Relaxed surfaces of GeZnPt10Mn4 (P2/m)

Miller indices refer to the conventional cell with roughly a = 5.5 Å, b = 4.0 Å, c = 10.8 Å, beta = 90.2°. A slab's termination, or an adsorbate's site, needn't be the most stable one. Unless it was free, the lattice is the bulk crystal's, which may come from another functional.

A (210) slab (6 Ge, 24 Mn, 60 Pt and 6 Zn atoms, net moment 0.5 μB), relaxed in r2SCAN:
96
Lattice="9.6921 0 0 -0.1028 10.8354 0 0 0 26.07" pbc="T T F"
Mn 5.709 9.285 7.04
Mn 0.848 6.849 7.177
Pt 8.144 8.037 7.236
Pt 3.28 8.178 7.236
Pt 5.611 6.634 7.345
Pt 0.766 9.609 7.275
Ge 3.032 10.822 7.348
Zn 7.96 5.37 7.362
Mn 0.558 1.478 7.514
Mn 5.428 3.893 7.51
Pt 3.119 5.414 7.48
Pt 7.9 10.777 7.464
Pt 5.428 1.101 7.591
Pt 3.022 2.565 7.566
Pt 7.881 2.74 7.589
Pt 0.611 4.193 7.595
Pt 6.53 8.224 9.449
Mn 8.985 9.334 9.421
Pt 4.125 9.687 9.448
Pt 8.961 6.639 9.504
Mn 4.108 6.871 9.495
Pt 1.698 8.052 9.467
Ge 6.507 0.012 9.592
Pt 1.659 0.02 9.657
Zn 1.599 5.419 9.671
Pt 6.455 5.398 9.665
Mn 3.894 1.512 9.844
Pt 6.341 2.619 9.846
Mn 8.753 3.96 9.785
Pt 3.946 4.171 9.814
Pt 8.8 1.189 9.892
Pt 1.489 2.771 9.855
Mn 7.408 6.909 11.723
Pt 4.994 8.092 11.714
Pt 0.138 8.249 11.722
Mn 2.587 9.372 11.656
Pt 7.384 9.694 11.694
Pt 2.542 6.696 11.777
Ge 0.085 0.034 11.922
Pt 4.925 0.043 11.922
Pt 0.036 5.461 11.904
Zn 4.888 5.458 11.911
Pt 2.369 1.225 12.102
Mn 7.185 1.546 12.135
Pt 9.637 2.674 12.114
Pt 4.788 2.821 12.101
Mn 2.364 4.017 12.064
Pt 7.227 4.231 12.053
Mn 5.877 9.414 13.935
Pt 5.835 6.729 14.017
Mn 1.005 6.943 14.006
Pt 8.274 8.139 13.969
Pt 3.425 8.286 13.956
Pt 1.001 9.735 13.968
Ge 3.387 0.091 14.148
Pt 8.239 0.081 14.148
Pt 3.334 5.499 14.166
Zn 8.174 5.502 14.159
Pt 3.232 2.711 14.348
Mn 5.654 4.051 14.347
Pt 0.827 4.265 14.293
Pt 5.678 1.266 14.376
Mn 0.783 1.588 14.414
Pt 8.068 2.868 14.356
Pt 1.881 8.189 16.215
Pt 6.72 8.341 16.224
Mn 9.168 9.448 16.226
Pt 4.262 9.771 16.178
Pt 9.115 6.789 16.256
Mn 4.309 7.001 16.285
Pt 1.813 0.105 16.413
Zn 1.77 5.542 16.399
Pt 6.607 5.562 16.405
Ge 6.657 0.113 16.478
Pt 8.936 1.273 16.622
Mn 4.077 1.626 16.649
Pt 6.532 2.736 16.621
Pt 1.671 2.908 16.603
Mn 8.953 4.089 16.575
Pt 4.101 4.322 16.566
Pt 2.759 6.767 18.475
Pt 5.181 8.22 18.481
Pt 0.347 8.395 18.504
Pt 7.634 9.859 18.479
Pt 5.161 0.184 18.606
Pt 0.251 5.547 18.59
Mn 7.633 7.067 18.56
Mn 2.812 9.482 18.556
Ge 0.337 0.138 18.722
Pt 7.451 4.326 18.725
Zn 5.102 5.59 18.708
Pt 2.603 1.351 18.795
Pt 0.09 2.782 18.834
Pt 4.917 2.923 18.834
Mn 2.522 4.111 18.893
Mn 7.353 1.675 19.03

A (014) slab (6 Ge, 24 Mn, 60 Pt and 6 Zn atoms, net moment 0.3 μB), relaxed in r2SCAN:
96
Lattice="5.4901 0 0 -0.1814 19.3019 0 0 0 25.7814" pbc="T T F"
Mn 0.953 7.442 7.054
Pt 1.626 2.567 7.248
Mn 1.505 17.088 7.199
Pt 2.998 0.145 7.317
Mn 4.399 2.427 7.288
Ge 2.789 4.856 7.25
Pt 5.404 4.956 7.296
Pt 5.159 9.821 7.282
Mn 3.804 12.133 7.309
Pt 1.097 12.207 7.285
Zn -0.121 14.608 7.273
Pt 0.273 0.115 7.377
Pt 2.409 9.719 7.39
Pt 2.665 14.616 7.354
Pt 4.247 16.975 7.439
Pt 3.735 7.228 7.468
Pt 1.635 5.93 9.335
Mn 1.022 10.745 9.409
Pt 1.077 15.595 9.431
Mn 1.647 1.073 9.461
Pt 3.049 3.489 9.477
Pt 0.021 8.25 9.505
Ge 2.694 8.257 9.505
Pt 5.153 13.138 9.481
Pt 0.291 3.402 9.593
Mn 4.431 5.759 9.619
Pt 2.43 13.028 9.624
Mn 3.809 15.462 9.593
Zn -0.102 17.943 9.554
Pt 2.624 17.926 9.579
Pt 4.362 0.988 9.671
Pt 3.837 10.569 9.718
Pt 1.635 9.245 11.629
Mn 1.037 14.075 11.64
Mn 1.652 4.38 11.673
Pt 3.022 6.789 11.661
Pt 5.185 16.44 11.714
Pt 1.119 18.878 11.706
Zn 0.095 1.922 11.785
Pt 2.837 1.917 11.802
Pt 0.279 6.696 11.801
Pt 0.015 11.574 11.783
Ge 2.73 11.562 11.766
Pt 4.371 4.261 11.864
Mn 4.441 9.064 11.873
Pt 3.835 13.867 11.913
Pt 2.449 16.342 11.856
Mn 3.839 18.768 11.867
Pt 1.3 2.878 13.918
Mn 1.651 7.673 13.915
Pt 3.041 10.099 13.925
Pt 1.656 12.574 13.868
Mn 1.049 17.377 13.909
Pt 5.393 0.443 13.98
Zn 0.087 5.217 13.996
Pt 2.834 5.222 13.98
Pt -0.015 14.867 13.999
Ge 2.76 14.879 14.015
Pt 2.649 0.35 14.12
Mn 4.02 2.759 14.108
Pt 4.372 7.562 14.075
Pt 0.305 10.001 14.067
Mn 4.453 12.366 14.142
Pt 3.855 17.196 14.152
Pt 1.309 6.151 16.111
Pt 1.653 15.872 16.063
Mn 1.24 1.38 16.162
Pt 5.38 3.737 16.188
Zn 0.102 8.498 16.227
Pt 2.866 8.515 16.203
Mn 1.681 10.979 16.189
Pt 3.06 13.413 16.158
Pt 2.623 3.65 16.305
Mn 4.024 6.066 16.321
Pt 0.337 13.302 16.3
Pt -0.021 18.19 16.277
Ge 2.796 18.184 16.277
Pt 4.036 1.209 16.446
Pt 4.414 10.846 16.351
Mn 4.468 15.696 16.372
Pt 1.243 9.466 18.343
Pt 1.755 19.213 18.313
Pt 5.399 7.024 18.404
Pt 2.825 11.825 18.427
Pt 3.082 16.722 18.392
Pt 0.267 2.183 18.486
Ge 2.883 2.283 18.531
Pt 4.046 4.572 18.533
Mn 1.272 4.712 18.494
Pt 2.673 6.994 18.464
Zn 0.121 11.833 18.508
Pt 4.394 14.233 18.496
Mn 1.686 14.307 18.473
Pt 0.331 16.62 18.499
Mn 3.986 9.353 18.583
Mn 4.537 18.999 18.728

A (001) slab (2 Ge, 8 Mn, 20 Pt and 2 Zn atoms), relaxed in r2SCAN:
32
Lattice="5.4901 0 0 0 7.9872 0 0 0 25.1144" pbc="T T F"
Ge 2.731 1.997 7.335
Pt 5.245 1.997 7.285
Pt 1.584 0.041 8.468
Pt 1.583 3.952 8.467
Mn 4.341 4.066 8.537
Mn 4.342 7.914 8.538
Pt 2.955 5.989 9.671
Pt 0.236 5.99 9.772
Pt 3.031 1.997 9.875
Pt 0.255 1.996 9.979
Mn 1.624 3.995 11.131
Mn 1.624 7.985 11.131
Pt 4.355 4.008 11.295
Pt 4.355 7.972 11.296
Zn 0.094 5.99 12.514
Pt 2.817 5.99 12.481
Zn 0.087 1.997 12.6
Pt 2.854 1.997 12.633
Pt 1.316 0.015 13.819
Pt 1.316 3.979 13.819
Mn 4.047 0.002 13.983
Mn 4.047 3.993 13.983
Pt 5.416 5.991 15.135
Pt 2.64 5.991 15.239
Pt 5.435 1.997 15.342
Pt 2.717 1.998 15.443
Mn 1.329 0.073 16.576
Mn 1.33 3.921 16.577
Pt 4.088 4.035 16.648
Pt 4.087 7.946 16.647
Pt 0.426 5.99 17.83
Ge 2.94 5.99 17.779

A (100) slab (4 Ge, 16 Mn, 40 Pt and 4 Zn atoms), relaxed in r2SCAN with the first 26 atoms held:
64
Lattice="7.9872 0 0 0 10.8359 0 0 0 24.3724" pbc="T T F"
Pt 1.997 0 10.125
Pt 5.99 0 10.125
Zn 1.997 5.418 10.125
Zn 5.99 5.418 10.125
Pt 1.997 2.783 10.371
Pt 5.99 2.783 10.371
Mn 0 9.349 11.206
Mn 3.994 9.349 11.206
Pt 0 6.674 11.312
Pt 3.994 6.674 11.312
Pt 0 1.204 11.743
Pt 3.994 1.204 11.743
Mn 0 4 11.712
Mn 3.994 4 11.712
Pt 1.997 8.256 12.629
Pt 5.99 8.256 12.629
Ge 1.997 0.046 12.87
Ge 5.99 0.046 12.87
Pt 1.997 5.464 12.87
Pt 5.99 5.464 12.87
Pt 1.997 2.672 13.11
Pt 5.99 2.672 13.11
Mn 0 6.927 14.028
Mn 3.994 6.927 14.028
Pt 0 9.723 13.996
Pt 3.994 9.723 13.996
Pt 1.997 8.144 7.27
Pt 5.99 8.144 7.27
Ge 1.997 10.809 7.46
Ge 5.99 10.809 7.46
Pt 1.997 5.408 7.57
Pt 5.99 5.408 7.57
Pt 1.997 2.466 7.65
Pt 5.99 2.466 7.65
Mn 0 6.847 8.465
Mn 3.994 6.847 8.465
Pt 0 9.658 8.488
Pt 3.994 9.658 8.488
Pt 0 4.119 8.9
Pt 3.994 4.119 8.9
Mn 0 1.479 8.972
Mn 3.994 1.479 8.972
Pt 1.997 8.046 9.929
Pt 5.99 8.046 9.929
Pt 0 4.234 14.422
Pt 3.994 4.234 14.422
Mn 0 1.563 14.476
Mn 3.994 1.563 14.476
Pt 1.997 8.193 15.452
Pt 5.99 8.193 15.452
Pt 1.997 0.067 15.664
Pt 5.99 0.067 15.664
Zn 1.997 5.468 15.652
Zn 5.99 5.468 15.652
Pt 1.997 2.876 15.939
Pt 5.99 2.876 15.939
Pt 0 6.693 16.595
Pt 3.994 6.693 16.595
Mn 0 9.452 16.742
Mn 3.994 9.452 16.742
Pt 0 1.356 16.977
Pt 3.994 1.356 16.977
Mn 0 4.06 17.138
Mn 3.994 4.06 17.138
